Crystal record: LiCaTiH6 (F-43m)

This crystal was built from LiSrTiH6 (F-43m; itself a randomly generated crystal) by replacing Sr by Ca.

PBE: plane-wave DFT (our DFT code), gave the structure
PET-OMat-S: machine-learned potential, relaxed for itself

Computing times, on virtual CPUs of a shared Intel Xeon (Granite Rapids) server
Method | k-points | One run
PBE (our DFT code) | 8×8×8 | 18 s on 1 CPU
r2SCAN (VASP) | 8×8×8 | not given
HSE06 (VASP) | 4×4×4 | not given
PET-OMat-S | n/a | under 1 s on 1 CPU
One run is the wall time to compute the 9-atom cell from scratch, at fixed geometry with those k-points, plus any analysis of its bands, orbitals and charges, which differs between methods.

A machine-learned potential finds that this structure, once disturbed, distorts and gains at least 185 meV per atom. The spins were started parallel, and another order may lie lower.

data_LiCaTiH6
_symmetry_space_group_name_H-M 'F-43m'
_symmetry_Int_Tables_number 216
_cell_length_a 7.464
_cell_length_b 7.464
_cell_length_c 7.464
_cell_angle_alpha 90
_cell_angle_beta 90
_cell_angle_gamma 90
loop_
_atom_site_label
_atom_site_fract_x
_atom_site_fract_y
_atom_site_fract_z
H1 0.0033 0.25 0.25
Li1 0.25 0.25 0.75
Ti1 0.25 0.25 0.25
Ca1 0 0 0.5

Property | PBE | PET-OMat-S
Formation energy (eV/atom) | −0.157 | −0.197
Spin moment per atom (μB) | 0.11 | n/a
Volume per atom (Å³) | 11.55 | 11.65

It has no band gap in PBE.

At 0 K, PET-OMat-S finds it unstable, with imaginary vibration at the zone centre (down to 423i cm⁻¹).